Relaxed structures from a DFT study of one Na atom on free-standing monolayer 1H-MoS2 with a 21.8° tilt boundary of pentagons and heptagons, with S-S bonds

They can include metastable forms and reference structures, such as a clean host or a free molecule. Learned potentials proposed many of the starting structures, and made any amorphous part.

A slab (Mo40NaS80, net moment 1 μB), relaxed in r2SCAN+rVV10:
121
Lattice="16.932 0 0 0 20.971 0 0 0 17" pbc="T T F"
S 3.728 0 6.047
S 6.638 1.049 5.99
S 15.098 1.049 5.992
S 4.195 3.065 6.035
S 12.658 3.06 6.032
S 2.356 8.207 6.037
S 10.821 8.206 6.034
S 5.451 9.045 6
S 13.917 9.044 6.001
S 5.452 11.926 6
S 13.918 11.927 6.001
S 2.356 12.764 6.037
S 10.821 12.765 6.035
S 4.196 17.905 6.035
S 12.659 17.911 6.034
S 6.638 19.92 5.991
S 15.099 19.922 5.993
S 12.186 0 6.053
S 1.231 1.782 6.126
S 9.691 1.777 6.113
S 7.265 4.028 6.062
S 15.73 4.029 6.066
S 1.793 5.019 6.066
S 10.254 5.016 6.062
S 4.801 6.072 6.073
S 13.265 6.07 6.072
S 7.913 7.184 6.084
S 16.381 7.182 6.087
S 8.396 10.485 6.102
S 16.862 10.485 6.104
S 7.914 13.787 6.085
S 16.381 13.788 6.088
S 4.802 14.898 6.074
S 13.266 14.901 6.074
S 1.794 15.952 6.067
S 10.255 15.955 6.063
S 7.265 16.942 6.063
S 15.731 16.942 6.067
S 1.232 19.187 6.126
S 9.691 19.194 6.114
Mo 1.988 -0.001 7.626
Mo 10.438 0.001 7.628
Mo 4.815 1.419 7.627
Mo 13.274 1.419 7.628
Mo 7.896 2.305 7.623
Mo 16.356 2.312 7.625
Mo 2.42 3.298 7.631
Mo 10.874 3.287 7.623
Mo 5.43 4.373 7.623
Mo 13.89 4.371 7.623
Mo 0.016 5.414 7.623
Mo 8.479 5.414 7.618
Mo 2.971 6.413 7.621
Mo 11.434 6.409 7.617
Mo 6.081 7.395 7.616
Mo 14.546 7.393 7.616
Mo 0.6 8.671 7.616
Mo 9.065 8.671 7.614
Mo 3.747 9.327 7.614
Mo 12.211 9.327 7.612
Mo 6.488 10.485 7.613
Mo 14.953 10.485 7.614
Mo 3.748 11.644 7.614
Mo 12.211 11.644 7.613
Mo 0.6 12.299 7.617
Mo 9.065 12.299 7.614
Mo 6.082 13.575 7.616
Mo 14.547 13.578 7.617
Mo 2.972 14.557 7.622
Mo 11.435 14.562 7.618
Mo 0.017 15.557 7.624
Mo 8.48 15.557 7.619
Mo 5.43 16.597 7.624
Mo 13.891 16.6 7.624
Mo 2.42 17.672 7.632
Mo 10.875 17.685 7.625
Mo 7.896 18.665 7.624
Mo 16.357 18.66 7.626
Mo 4.815 19.552 7.628
Mo 13.275 19.553 7.629
S 1.232 1.792 9.137
S 9.69 1.783 9.136
S 7.913 7.188 9.147
S 16.378 7.189 9.149
S 8.395 10.485 9.126
S 16.86 10.485 9.127
S 7.914 13.782 9.148
S 1.233 19.178 9.137
S 9.689 19.189 9.136
S 3.733 0 9.207
S 12.181 0 9.206
S 4.205 3.071 9.218
S 12.655 3.069 9.217
S 7.268 4.032 9.179
S 15.727 4.037 9.183
S 1.793 5.031 9.183
S 10.253 5.022 9.176
S 4.804 6.079 9.166
S 13.264 6.077 9.164
S 2.356 8.215 9.197
S 10.821 8.211 9.194
S 5.451 9.047 9.228
S 13.915 9.046 9.227
S 5.452 11.923 9.228
S 13.915 11.924 9.227
S 2.357 12.756 9.197
S 10.821 12.76 9.194
S 16.379 13.782 9.15
S 4.805 14.891 9.166
S 13.264 14.894 9.165
S 1.793 15.939 9.183
S 10.254 15.948 9.178
S 7.268 16.937 9.181
S 15.728 16.934 9.184
S 4.206 17.899 9.219
S 12.655 17.902 9.218
S 6.643 1.05 9.258
S 15.101 1.063 9.265
S 6.643 19.919 9.259
S 15.102 19.909 9.265
Na 0.261 0 11.01

A slab (Mo40NaS80, net moment 1 μB), relaxed in r2SCAN+rVV10:
121
Lattice="16.932 0 0 0 20.971 0 0 0 17" pbc="T T F"
S 6.641 1.051 5.918
S 15.098 1.05 5.913
S 5.449 9.043 5.93
S 13.916 9.043 5.93
S 5.448 11.924 5.927
S 13.915 11.926 5.927
S 6.639 19.921 5.915
S 15.098 19.922 5.91
S 3.731 0.001 5.978
S 12.184 0.002 5.971
S 9.692 1.782 6.039
S 4.197 3.064 5.967
S 12.658 3.063 5.958
S 7.264 4.03 5.994
S 15.727 4.029 5.993
S 1.791 5.015 5.997
S 10.254 5.02 5.991
S 4.8 6.071 6.006
S 13.264 6.072 6.001
S 7.911 7.184 6.015
S 16.379 7.181 6.017
S 2.354 8.204 5.968
S 10.818 8.208 5.963
S 8.392 10.484 6.03
S 16.859 10.484 6.031
S 2.353 12.764 5.964
S 10.818 12.761 5.959
S 7.91 13.785 6.01
S 16.378 13.788 6.012
S 4.799 14.898 5.999
S 13.263 14.898 5.995
S 1.79 15.955 5.99
S 10.253 15.952 5.984
S 7.263 16.941 5.987
S 15.726 16.943 5.987
S 4.195 17.908 5.96
S 12.657 17.909 5.951
S 1.225 19.192 6.049
S 9.69 19.193 6.035
S 1.225 1.781 6.053
Mo 10.439 0.001 7.548
Mo 10.876 3.289 7.55
Mo 8.48 5.415 7.549
Mo 11.433 6.413 7.547
Mo 6.08 7.395 7.547
Mo 14.544 7.394 7.546
Mo 0.596 8.671 7.546
Mo 9.064 8.671 7.544
Mo 3.746 9.325 7.544
Mo 12.208 9.328 7.542
Mo 6.485 10.485 7.542
Mo 14.951 10.486 7.542
Mo 3.745 11.645 7.542
Mo 12.207 11.643 7.539
Mo 0.596 12.3 7.543
Mo 9.063 12.299 7.541
Mo 6.079 13.575 7.542
Mo 14.543 13.577 7.54
Mo 2.967 14.562 7.546
Mo 11.432 14.558 7.54
Mo 0.011 15.56 7.545
Mo 8.479 15.556 7.542
Mo 5.428 16.597 7.548
Mo 13.887 16.599 7.543
Mo 10.875 17.683 7.544
Mo 7.897 18.663 7.547
Mo 16.347 18.663 7.548
Mo 13.274 19.553 7.547
Mo 1.983 0 7.551
Mo 4.82 1.421 7.559
Mo 13.275 1.417 7.55
Mo 7.899 2.305 7.552
Mo 16.348 2.308 7.553
Mo 2.416 3.293 7.56
Mo 5.429 4.373 7.556
Mo 13.888 4.372 7.551
Mo 0.012 5.411 7.552
Mo 2.969 6.408 7.552
Mo 2.415 17.677 7.554
Mo 4.819 19.549 7.555
S 3.741 -0.002 9.13
S 12.182 -0.002 9.126
S 1.216 1.788 9.062
S 9.695 1.782 9.061
S 4.202 3.071 9.149
S 12.657 3.065 9.143
S 7.27 4.032 9.11
S 15.722 4.034 9.11
S 1.788 5.026 9.112
S 10.255 5.023 9.106
S 4.802 6.079 9.097
S 13.262 6.077 9.094
S 7.913 7.188 9.079
S 16.376 7.187 9.079
S 2.354 8.212 9.126
S 10.819 8.213 9.125
S 8.392 10.486 9.054
S 16.857 10.486 9.055
S 2.353 12.76 9.122
S 10.818 12.76 9.121
S 7.912 13.784 9.073
S 16.375 13.785 9.073
S 4.801 14.891 9.09
S 13.261 14.895 9.087
S 1.787 15.945 9.105
S 10.254 15.948 9.098
S 7.268 16.937 9.104
S 15.721 16.936 9.104
S 4.201 17.897 9.143
S 12.655 17.904 9.137
S 1.215 19.181 9.058
S 9.693 19.188 9.056
S 6.651 1.05 9.187
S 15.096 1.05 9.188
S 5.449 9.048 9.159
S 13.914 9.047 9.156
S 5.448 11.925 9.156
S 13.913 11.927 9.153
S 6.649 19.916 9.184
S 15.096 19.918 9.185
Na 1.734 20.967 11.09

A slab (Mo40NaS80, net moment 1 μB), relaxed in r2SCAN+rVV10:
121
Lattice="16.932 0 0 0 20.971 0 0 0 17" pbc="T T F"
S 3.727 0.006 5.938
S 12.191 0 5.94
S 6.644 1.048 5.876
S 15.112 1.046 5.881
S 4.203 3.063 5.917
S 12.669 3.057 5.916
S 7.271 4.024 5.944
S 15.74 4.022 5.948
S 1.798 5.019 5.945
S 10.261 5.013 5.942
S 2.358 8.208 5.915
S 10.823 8.206 5.913
S 5.454 9.046 5.881
S 13.92 9.045 5.88
S 5.45 11.929 5.888
S 13.915 11.93 5.885
S 2.356 12.766 5.926
S 10.816 12.768 5.922
S 4.191 17.909 5.926
S 12.652 17.909 5.926
S 6.636 19.92 5.883
S 15.1 19.919 5.878
S 1.239 1.788 6.003
S 9.698 1.777 5.998
S 4.806 6.072 5.952
S 13.272 6.068 5.951
S 7.917 7.183 5.964
S 16.384 7.181 5.965
S 8.394 10.488 5.985
S 16.862 10.486 5.986
S 7.909 13.791 5.975
S 16.381 13.786 5.977
S 4.797 14.9 5.967
S 13.257 14.901 5.965
S 1.792 15.951 5.959
S 10.248 15.96 5.957
S 7.259 16.944 5.956
S 15.725 16.936 5.965
S 1.229 19.202 6.021
S 9.688 19.197 6.008
Mo 1.987 0.026 7.521
Mo 10.443 0.006 7.517
Mo 4.822 1.421 7.513
Mo 13.285 1.416 7.515
Mo 7.904 2.304 7.508
Mo 16.375 2.306 7.514
Mo 2.421 3.296 7.511
Mo 10.882 3.287 7.505
Mo 5.435 4.373 7.503
Mo 13.899 4.37 7.503
Mo 0.021 5.414 7.501
Mo 8.485 5.412 7.498
Mo 2.975 6.413 7.499
Mo 11.439 6.408 7.495
Mo 6.085 7.395 7.495
Mo 14.55 7.393 7.494
Mo 0.601 8.669 7.495
Mo 9.066 8.671 7.494
Mo 3.748 9.326 7.495
Mo 12.213 9.325 7.491
Mo 6.487 10.486 7.497
Mo 14.953 10.486 7.495
Mo 3.746 11.642 7.501
Mo 12.209 11.645 7.496
Mo 0.601 12.295 7.504
Mo 9.061 12.299 7.501
Mo 6.078 13.575 7.507
Mo 14.544 13.578 7.505
Mo 2.969 14.557 7.516
Mo 11.427 14.562 7.509
Mo 0.019 15.548 7.515
Mo 8.473 15.559 7.513
Mo 5.424 16.6 7.517
Mo 13.876 16.596 7.518
Mo 2.414 17.677 7.52
Mo 10.87 17.689 7.52
Mo 7.891 18.666 7.517
Mo 16.355 18.664 7.513
Mo 4.811 19.555 7.518
Mo 13.276 19.552 7.519
S 1.239 1.8 9.029
S 9.697 1.788 9.022
S 4.807 6.079 9.045
S 13.27 6.076 9.043
S 7.917 7.186 9.026
S 16.381 7.187 9.028
S 8.394 10.482 9.009
S 16.859 10.479 9.009
S 7.91 13.781 9.038
S 16.378 13.772 9.038
S 1.238 19.202 9.021
S 9.686 19.198 9.028
S 3.735 0.013 9.097
S 12.187 0.006 9.095
S 6.649 1.054 9.147
S 4.207 3.074 9.101
S 12.665 3.071 9.098
S 7.272 4.033 9.061
S 15.737 4.037 9.064
S 1.797 5.03 9.061
S 10.26 5.023 9.056
S 2.358 8.212 9.076
S 10.824 8.209 9.072
S 5.453 9.044 9.109
S 13.916 9.044 9.106
S 5.451 11.92 9.116
S 13.912 11.92 9.112
S 2.356 12.75 9.087
S 10.817 12.756 9.081
S 4.803 14.891 9.059
S 13.254 14.887 9.055
S 1.791 15.945 9.076
S 10.247 15.95 9.07
S 7.262 16.94 9.075
S 15.72 16.921 9.069
S 4.198 17.906 9.11
S 12.651 17.908 9.112
S 6.639 19.924 9.149
S 15.105 19.953 9.126
S 15.111 1.086 9.169
Na 16.527 18.553 11.124

A slab (Mo40NaS80, net moment 1 μB), relaxed in r2SCAN+rVV10:
121
Lattice="16.932 0 0 0 20.971 0 0 0 17" pbc="T T F"
S 6.604 1.038 5.973
S 15.079 1.05 6.006
S 12.657 3.062 6.045
S 5.461 9.04 6.019
S 13.923 9.044 6.017
S 5.462 11.929 6.018
S 13.923 11.926 6.016
S 4.183 17.912 6.049
S 12.658 17.909 6.045
S 6.605 19.933 5.972
S 15.079 19.922 6.006
S 3.699 0 6.065
S 12.151 0 6.08
S 1.21 1.782 6.14
S 9.686 1.795 6.109
S 4.183 3.059 6.051
S 7.27 3.982 6.092
S 15.727 4.031 6.083
S 1.792 5.013 6.082
S 10.257 5.011 6.074
S 4.812 6.059 6.093
S 13.27 6.071 6.088
S 7.92 7.164 6.099
S 16.387 7.182 6.102
S 2.368 8.197 6.058
S 10.828 8.199 6.054
S 8.406 10.485 6.121
S 16.871 10.485 6.122
S 2.368 12.773 6.057
S 10.828 12.771 6.053
S 7.92 13.806 6.098
S 16.387 13.789 6.1
S 4.812 14.911 6.092
S 13.27 14.9 6.087
S 1.792 15.957 6.08
S 10.257 15.96 6.072
S 15.728 16.941 6.082
S 7.27 16.989 6.091
S 1.21 19.188 6.139
S 9.686 19.176 6.108
Mo 1.96 -0.001 7.641
Mo 10.368 0 7.64
Mo 4.799 1.412 7.643
Mo 13.258 1.42 7.642
Mo 7.925 2.236 7.637
Mo 16.339 2.309 7.642
Mo 2.406 3.291 7.648
Mo 10.871 3.282 7.638
Mo 5.429 4.351 7.639
Mo 13.888 4.371 7.639
Mo 0.019 5.413 7.64
Mo 8.486 5.388 7.634
Mo 2.979 6.395 7.638
Mo 11.438 6.396 7.633
Mo 6.092 7.382 7.633
Mo 14.552 7.39 7.633
Mo 0.606 8.667 7.633
Mo 9.068 8.659 7.63
Mo 3.761 9.32 7.631
Mo 12.221 9.321 7.629
Mo 6.499 10.485 7.629
Mo 14.96 10.485 7.63
Mo 12.221 11.65 7.628
Mo 3.761 11.65 7.63
Mo 0.605 12.303 7.633
Mo 9.068 12.312 7.629
Mo 6.092 13.588 7.631
Mo 14.552 13.581 7.632
Mo 2.979 14.576 7.637
Mo 11.438 14.574 7.632
Mo 0.019 15.557 7.639
Mo 8.486 15.582 7.632
Mo 5.429 16.619 7.638
Mo 13.888 16.599 7.638
Mo 2.406 17.679 7.647
Mo 10.871 17.689 7.637
Mo 7.925 18.734 7.637
Mo 16.34 18.662 7.641
Mo 4.799 19.558 7.642
Mo 13.259 19.551 7.641
S 8.406 10.486 9.138
S 16.869 10.486 9.142
S 3.704 -0.001 9.218
S 12.145 0 9.202
S 1.21 1.79 9.155
S 9.685 1.799 9.167
S 4.194 3.064 9.235
S 12.653 3.069 9.233
S 7.274 3.985 9.181
S 15.723 4.038 9.199
S 1.791 5.025 9.202
S 10.256 5.016 9.196
S 4.816 6.065 9.18
S 13.268 6.077 9.18
S 7.921 7.167 9.165
S 16.384 7.188 9.169
S 2.368 8.205 9.21
S 10.828 8.203 9.207
S 5.463 9.043 9.243
S 13.92 9.047 9.244
S 5.463 11.928 9.242
S 13.92 11.924 9.243
S 2.368 12.766 9.209
S 10.828 12.768 9.206
S 7.921 13.803 9.163
S 16.384 13.783 9.168
S 4.816 14.905 9.178
S 13.268 14.894 9.179
S 1.791 15.945 9.2
S 10.256 15.955 9.194
S 15.723 16.933 9.198
S 7.274 16.985 9.179
S 4.194 17.906 9.234
S 12.653 17.901 9.232
S 1.211 19.18 9.155
S 9.685 19.172 9.166
S 6.61 1.038 9.306
S 15.08 1.063 9.282
S 6.61 19.932 9.305
S 15.08 19.908 9.281
Na 0.237 0 11.028

A slab (Mo40NaS80, net moment 1 μB), relaxed in r2SCAN+rVV10:
121
Lattice="16.932 0 0 0 20.971 0 0 0 17" pbc="T T F"
S 3.847 0.001 6.866
S 12.204 0.001 6.921
S 6.695 1.052 6.875
S 15.065 1.155 6.861
S 4.214 3.075 6.917
S 12.659 3.1 6.914
S 7.276 4.038 6.949
S 15.701 4.165 6.926
S 2.351 8.224 6.93
S 10.799 8.231 6.929
S 5.442 9.048 6.902
S 13.896 9.059 6.899
S 5.442 11.921 6.901
S 13.896 11.91 6.898
S 2.351 12.744 6.927
S 10.798 12.739 6.926
S 10.25 15.929 6.95
S 15.7 16.806 6.921
S 7.275 16.932 6.944
S 4.213 17.897 6.913
S 12.658 17.872 6.91
S 15.065 19.817 6.859
S 6.694 19.918 6.873
S 1.248 1.801 7.025
S 9.723 1.792 6.995
S 1.795 5.047 6.957
S 10.251 5.043 6.954
S 4.804 6.082 6.968
S 13.241 6.12 6.961
S 7.904 7.194 6.979
S 16.371 7.236 6.977
S 8.377 10.485 6.998
S 16.845 10.484 6.996
S 16.37 13.733 6.973
S 7.903 13.776 6.975
S 4.803 14.887 6.963
S 13.24 14.85 6.956
S 1.794 15.924 6.952
S 1.248 19.172 7.022
S 9.721 19.182 6.993
Mo 2.214 0 8.501
Mo 10.466 0.002 8.502
Na 16.652 0 8.489
Mo 4.862 1.419 8.504
Mo 13.266 1.441 8.502
Mo 7.93 2.317 8.506
Mo 16.288 2.502 8.503
Mo 2.434 3.314 8.506
Mo 10.885 3.312 8.507
Mo 5.44 4.377 8.509
Mo 13.879 4.437 8.509
Mo 8.475 5.426 8.512
Mo 0.008 5.482 8.511
Mo 2.971 6.433 8.513
Mo 11.416 6.444 8.513
Mo 6.078 7.404 8.515
Mo 14.534 7.426 8.515
Mo 0.595 8.694 8.516
Mo 9.049 8.678 8.516
Mo 3.734 9.334 8.517
Mo 12.188 9.336 8.517
Mo 6.479 10.485 8.516
Mo 14.94 10.485 8.516
Mo 3.734 11.637 8.515
Mo 12.187 11.635 8.515
Mo 0.595 12.277 8.513
Mo 9.048 12.293 8.513
Mo 14.533 13.544 8.511
Mo 6.077 13.567 8.511
Mo 2.97 14.538 8.508
Mo 11.415 14.527 8.509
Mo 0.007 15.488 8.506
Mo 8.475 15.545 8.507
Mo 13.878 16.534 8.504
Mo 5.439 16.593 8.505
Mo 2.433 17.656 8.502
Mo 10.884 17.66 8.503
Mo 16.287 18.469 8.498
Mo 7.929 18.652 8.502
Mo 13.265 19.53 8.5
Mo 4.861 19.551 8.501
S 1.247 1.795 9.98
S 9.723 1.788 10.014
S 7.904 7.19 10.049
S 8.378 10.486 10.033
S 16.846 10.486 10.035
S 16.371 13.74 10.047
S 7.904 13.782 10.046
S 1.246 19.174 9.976
S 9.721 19.183 10.011
S 3.845 -0.001 10.138
S 12.205 -0.001 10.081
S 6.694 1.05 10.133
S 15.068 1.145 10.141
S 4.213 3.069 10.096
S 12.66 3.093 10.098
S 7.276 4.033 10.068
S 15.701 4.157 10.09
S 1.794 5.04 10.064
S 10.251 5.037 10.068
S 4.804 6.077 10.058
S 13.241 6.115 10.064
S 16.372 7.232 10.051
S 2.351 8.221 10.101
S 10.799 8.228 10.103
S 5.443 9.047 10.13
S 13.897 9.058 10.133
S 5.443 11.925 10.128
S 13.897 11.915 10.131
S 10.798 12.745 10.1
S 2.35 12.751 10.098
S 4.803 14.893 10.053
S 13.24 14.857 10.06
S 1.793 15.93 10.059
S 10.251 15.935 10.063
S 15.7 16.814 10.085
S 7.275 16.936 10.065
S 4.211 17.9 10.092
S 12.659 17.877 10.094
S 15.067 19.823 10.139
S 6.692 19.917 10.131
